Relaxed surfaces of TaCo3 (Pm-3m)

Miller indices refer to the conventional cell with roughly a = 3.6 Å. A slab's termination, or an adsorbate's site, needn't be the most stable one. Unless it was free, the lattice is the bulk crystal's, which may come from another functional.

A (100) slab (9 Co and 3 Ta atoms, net moment 7.5 μB), relaxed in r2SCAN with the first 4 atoms held:
12
Lattice="3.6187 0 0 0 3.6187 0 0 0 23.9468" pbc="T T F"
Co 1.809 0 11.069
Co 0 1.809 11.069
Ta 0 0 12.878
Co 1.809 1.809 12.878
Co 1.809 0 7.424
Co 0 1.809 7.424
Co 1.809 1.809 9.226
Ta 0 0 9.323
Co 1.809 0 14.711
Co 0 1.809 14.711
Co 1.809 1.809 16.288
Ta 0 0 16.504

A (110) slab (12 Co and 4 Ta atoms, net moment 9.3 μB), relaxed in r2SCAN with the first 8 atoms held:
16
Lattice="3.6187 0 0 0 5.1177 0 0 0 23.8559" pbc="T T F"
Co 1.809 1.279 10.009
Co 1.809 3.838 10.009
Ta 0 0 11.288
Co 0 2.559 11.288
Co 1.809 1.279 12.568
Co 1.809 3.838 12.568
Co 0 0 13.847
Ta 0 2.559 13.847
Co 1.809 1.183 7.563
Co 1.809 3.935 7.563
Co 0 0 8.638
Ta 0 2.559 8.741
Co 1.809 1.264 15.172
Co 1.809 3.854 15.172
Ta 0 0 16.233
Co 0 2.559 16.303

A (221) slab (54 Co and 18 Ta atoms, net moment 40.6 μB), relaxed in r2SCAN:
72
Lattice="5.1177 0 0 0 15.353 0 0 0 25.7562" pbc="T T F"
Co 1.188 1.209 7.582
Co 3.93 1.209 7.582
Co 0 14.421 8.094
Ta 0 6.817 8.233
Co 2.559 6.794 8.168
Ta 2.559 14.494 8.155
Co 1.232 4.658 8.661
Co 3.886 4.658 8.661
Co 1.31 12.323 8.708
Co 3.808 12.323 8.708
Co 0 2.605 9.163
Co 2.559 10.241 9.222
Ta 2.559 2.528 9.264
Ta 0 10.193 9.296
Co 1.276 8.14 9.833
Co 3.841 8.14 9.833
Co 1.28 0.414 9.871
Co 3.838 0.414 9.871
Co 0 6.007 10.446
Ta 2.559 5.991 10.47
Ta 0 13.64 10.497
Co 2.559 13.641 10.459
Co 1.273 3.841 11.046
Co 3.845 3.841 11.046
Co 1.281 11.496 11.04
Co 3.837 11.496 11.04
Co 0 9.391 11.644
Ta 0 1.712 11.695
Co 2.559 1.716 11.657
Ta 2.559 9.361 11.699
Co 1.28 7.25 12.284
Co 3.838 7.25 12.284
Co 1.278 14.932 12.283
Co 3.84 14.932 12.283
Ta 0 5.118 12.878
Co 2.559 5.118 12.878
Co 0 12.794 12.878
Ta 2.559 12.794 12.878
Co 1.28 2.985 13.472
Co 3.838 2.985 13.472
Co 1.278 10.656 13.473
Co 3.84 10.656 13.473
Co 0 0.844 14.112
Ta 2.559 0.874 14.057
Ta 0 8.523 14.061
Co 2.559 8.519 14.1
Co 1.273 6.395 14.711
Co 3.845 6.395 14.711
Co 1.281 14.092 14.716
Co 3.837 14.092 14.716
Co 0 4.229 15.31
Ta 2.559 4.244 15.286
Ta 0 11.948 15.259
Co 2.559 11.948 15.297
Co 1.276 2.096 15.923
Co 3.841 2.096 15.923
Co 1.28 9.821 15.885
Co 3.838 9.821 15.885
Ta 0 0.042 16.461
Ta 2.559 7.707 16.493
Co 2.559 15.347 16.534
Co 0 7.63 16.594
Co 1.31 13.266 17.048
Co 3.808 13.266 17.048
Co 1.232 5.577 17.095
Co 3.886 5.577 17.095
Ta 0 3.418 17.523
Co 2.559 3.442 17.588
Ta 2.559 11.095 17.601
Co 0 11.167 17.662
Co 1.188 9.026 18.174
Co 3.93 9.026 18.174
